Relaxed surfaces of W4B4Be (Cmcm)

Miller indices refer to the conventional cell with roughly a = 3.2 Å, b = 36.8 Å, c = 3.1 Å. A slab's termination, or an adsorbate's site, needn't be the most stable one. Unless it was free, the lattice is the bulk crystal's, which may come from another functional.

A (010) slab (8 B, 2 Be and 8 W atoms), relaxed in r2SCAN with the first 8 atoms held:
18
Lattice="3.1061 0 0 0 3.1426 0 0 0 32.0488" pbc="T T F"
W 0.777 0 12.698
B 2.33 1.571 13.398
B 0.777 1.571 14.437
W 2.33 0 15.137
W 0.777 1.571 16.92
B 2.33 0 17.635
B 0.777 0 18.598
W 2.33 1.571 19.504
Be 2.33 0 7.22
W 0.777 1.571 8.468
B 2.33 0 9.199
B 0.777 0 10.21
W 2.33 1.571 10.925
Be 0.777 0 20.461
B 2.33 0 21.566
W 0.777 1.571 22.196
W 2.33 0 24.039
B 0.777 1.571 24.467

A (151) slab (40 B, 10 Be and 40 W atoms), relaxed in r2SCAN:
90
Lattice="4.4185 0 0 -1.1692 19.2022 0 0 0 24.2836" pbc="T T F"
Be 1.733 10.58 7.393
B 2.816 13.723 7.402
B 2.827 6.379 7.47
B 1.647 18.065 7.569
B 1.744 3.027 7.738
Be 1.718 4.864 7.742
W 0.575 14.321 7.741
B 0.608 16.647 7.655
W 0.578 6.891 7.84
B 1.722 12.396 7.778
W -0.543 18.62 7.929
B 0.589 1.786 8.006
B 0.55 9.257 8.036
W -0.517 11.59 7.994
W 3.922 3.88 8.089
W 2.786 16.023 8.089
W 2.763 8.566 8.199
W 2.818 1.139 8.301
B 0.654 5.443 9.497
B 0.639 12.926 9.457
Be -0.445 9.914 9.648
W 2.799 13.626 9.731
B -0.555 17.346 9.7
B 3.959 2.429 9.816
W 2.83 6.162 9.789
W 1.637 17.994 9.934
W 1.751 10.853 10.008
W 1.741 3.321 10.101
W 0.629 7.907 10.238
B -0.471 11.694 10.228
W 0.596 15.329 10.151
W 0.612 0.498 10.357
Be 3.958 4.196 10.366
B 2.838 8.571 10.427
B 2.801 15.997 10.352
B 2.816 1.191 10.548
B 2.857 12.291 11.592
B 2.856 4.914 11.713
Be 1.759 9.278 11.812
W 0.65 12.986 11.774
B 1.708 16.676 11.79
B 1.748 1.8 11.927
W 0.656 5.576 11.898
W -0.51 17.358 11.972
W -0.447 10.202 12.092
W 3.954 2.646 12.192
W 2.849 14.693 12.312
W 2.852 7.273 12.386
B 1.759 11.049 12.356
Be 1.748 3.571 12.472
B 0.631 15.375 12.493
W 1.689 19.065 12.51
B 0.652 7.934 12.571
B 0.651 0.558 12.691
B 0.691 11.657 13.736
B 0.67 4.278 13.857
Be -0.45 8.652 13.917
W 2.896 12.35 13.927
B -0.462 16.054 13.931
W 2.878 4.942 14.046
B 3.978 1.155 14.056
W 1.742 16.722 14.133
W 1.767 9.527 14.183
W 1.757 1.996 14.276
W 0.701 14.057 14.35
W 0.677 6.686 14.495
B -0.451 10.42 14.467
Be 3.952 2.935 14.635
B 2.894 14.705 14.584
W -0.46 18.425 14.552
B 2.853 7.406 14.787
B 1.7 19.125 14.827
W 0.689 11.709 15.982
W 0.744 4.283 16.084
B 2.957 3.591 16.247
W -0.415 8.968 16.194
W -0.447 16.027 16.194
W 4.024 1.259 16.29
B 2.919 11.063 16.278
W 2.93 5.958 16.444
W 2.881 13.431 16.355
B 1.786 0.452 16.505
Be 1.789 7.985 16.542
B 1.764 9.822 16.545
W 1.763 17.73 16.543
B 1.731 15.404 16.628
B 0.691 13.986 16.715
B 0.681 6.47 16.813
Be 1.775 2.268 16.89
B -0.478 18.328 16.882

A (131) slab (40 B, 10 Be and 40 W atoms), relaxed in r2SCAN with the first 35 atoms held:
90
Lattice="4.4185 0 0 1.0659 18.687 0 0 0 25.6018" pbc="T T F"
Be 1.741 10.383 10.814
B 5.042 16.511 10.796
W 3.95 11.328 10.985
B 1.741 12.22 11.145
B 2.858 6.04 11.154
W 0.649 6.695 11.272
W 2.858 8.466 11.591
B 1.767 2.941 11.718
B 0.649 9.122 11.709
W 3.976 3.833 11.879
Be 1.767 4.779 12.049
B 3.95 17.337 12.067
W 1.741 18.027 12.192
B 5.068 12.972 12.403
W 2.884 1.094 12.508
W 2.858 13.675 12.53
B 0.675 1.798 12.635
W 5.068 15.43 12.846
Be 3.976 9.991 12.988
B 2.858 16.119 12.97
W 1.767 10.937 13.159
B 0.675 5.648 13.328
B 3.976 11.829 13.32
W 2.884 6.304 13.446
W 0.675 8.074 13.765
B 4.002 2.549 13.892
B 2.884 8.73 13.884
W 1.792 3.441 14.053
Be 4.002 4.387 14.223
B 1.767 16.945 14.241
W 3.976 17.635 14.366
B 2.884 12.58 14.577
W 0.701 0.703 14.682
W 5.093 13.284 14.704
B 2.91 1.406 14.809
B 1.711 3.753 7.413
Be 1.74 5.595 7.539
B 0.629 2.447 7.669
W 3.932 4.477 7.728
B 3.892 18.21 7.744
W 0.632 0.141 8.028
B 2.835 16.83 8.039
B 5.037 13.87 8.092
W 2.845 1.902 8.171
W 2.798 14.513 8.356
Be 3.943 10.735 8.452
W 5.012 16.242 8.518
B 3.935 12.595 8.638
B 0.566 6.518 8.734
W 1.694 11.823 8.938
W 2.793 7.079 9.168
B 2.769 9.508 9.307
W 0.573 8.834 9.49
B 3.959 3.35 9.595
W 1.746 4.22 9.779
Be 3.978 5.201 9.879
B 1.689 17.739 9.935
W 3.879 18.427 10.081
B 2.861 13.33 10.219
W 0.623 1.467 10.315
B 2.828 2.193 10.409
W 5.019 14.065 10.41
W 2.829 15.799 10.631
W 2.918 15.03 14.948
Be 1.783 9.613 15.137
B 5.112 15.704 15.097
W 3.996 10.522 15.297
B 2.873 5.14 15.509
B 1.768 11.437 15.476
W 0.706 5.912 15.601
W 2.906 7.702 15.933
B 0.653 8.477 16.106
W 4.061 3.028 16.175
B 1.798 2.092 16.256
W 1.785 17.198 16.526
W 2.948 0.234 16.688
Be 1.814 3.887 16.708
W 2.915 12.887 16.815
B 0.691 0.89 16.97
W 5.106 14.641 17
B 3.964 16.632 17.046
B 0.731 12.27 17.166
B 2.921 15.231 17.299
W 1.819 10.163 17.36
W 2.956 5.641 17.649
B 3.991 11.085 17.603
B 0.662 4.96 17.764
Be 4.019 9.266 17.803
W 0.738 7.261 17.936
B 2.874 7.853 18.274

A (111) slab (40 B, 10 Be and 40 W atoms), relaxed in r2SCAN with the first 33 atoms held:
90
Lattice="4.4185 0 0 -1.1175 18.424 0 0 0 26.3797" pbc="T T F"
Be -0.494 11.524 11.357
W 1.715 12.483 11.414
B -0.494 13.388 11.469
B 2.833 0.154 11.78
W 0.623 0.853 11.822
W 2.833 2.633 11.929
B 0.623 3.347 11.972
B 0.623 7.252 12.207
W 2.833 7.917 12.246
W 0.623 9.713 12.354
B 2.833 10.378 12.394
B 2.833 14.283 12.629
W 0.623 14.996 12.672
W 2.833 16.776 12.779
B 0.623 17.475 12.821
B 3.95 4.241 13.132
W 1.741 5.146 13.187
Be 3.95 6.105 13.244
Be 1.741 11.392 13.562
W -0.468 12.351 13.619
B 1.741 13.256 13.674
B 0.649 0.022 13.985
W 2.858 0.721 14.027
W 0.649 2.501 14.134
B 2.858 3.214 14.177
B 2.858 7.119 14.412
W 0.649 7.784 14.452
W 2.858 9.58 14.559
B 0.649 10.245 14.599
B 0.649 14.15 14.834
W 2.858 14.864 14.877
W 0.649 16.644 14.984
B 2.858 17.343 15.026
B 2.742 0.485 7.337
B 0.573 3.488 7.548
W 0.55 1.118 7.589
W 2.762 2.807 7.689
B 0.589 17.562 7.772
B 2.798 14.658 8.246
B 3.905 4.624 8.325
W 0.554 15.336 8.427
W 2.767 17.072 8.37
Be 3.919 6.446 8.677
W 1.676 5.243 8.853
B 1.691 13.466 8.934
Be 1.702 11.602 8.963
W -0.547 12.736 9.325
B 0.555 0.308 9.624
W 2.752 1.021 9.66
W 0.554 2.732 9.766
B 2.818 3.504 9.792
B 2.744 7.488 9.758
B 0.534 10.489 9.967
W 0.541 8.067 10.113
W 2.757 9.85 10.22
B 0.623 14.384 10.425
W 2.778 15.131 10.522
W 0.58 16.886 10.55
B 2.787 17.574 10.568
B 1.71 4.395 10.917
W 3.942 5.265 11.018
Be 1.74 6.274 10.982
B 1.737 4.109 15.325
W 3.974 5.048 15.367
Be 1.759 5.967 15.418
Be -0.453 11.27 15.74
W 1.756 12.192 15.793
B -0.468 13.125 15.868
W 0.668 0.567 16.204
W 2.9 2.389 16.284
B 0.626 6.838 16.636
W 2.879 7.647 16.639
B 2.852 0.041 16.705
B 0.706 2.918 16.724
W 0.669 9.456 16.749
B 2.835 10.252 16.837
W 0.682 14.727 17.034
W 2.868 16.49 17.024
B 0.686 17.127 17.248
W 1.795 4.916 17.449
B 3.972 3.957 17.47
B 2.912 14.154 17.458
W -0.424 12.07 17.883
B 1.755 13.017 18.017
Be 3.993 5.679 18.093
Be 1.778 11.233 18.426
W 0.707 7.605 18.692
W 2.914 9.254 18.793
B 2.842 6.952 18.879
B 0.631 9.879 19.058
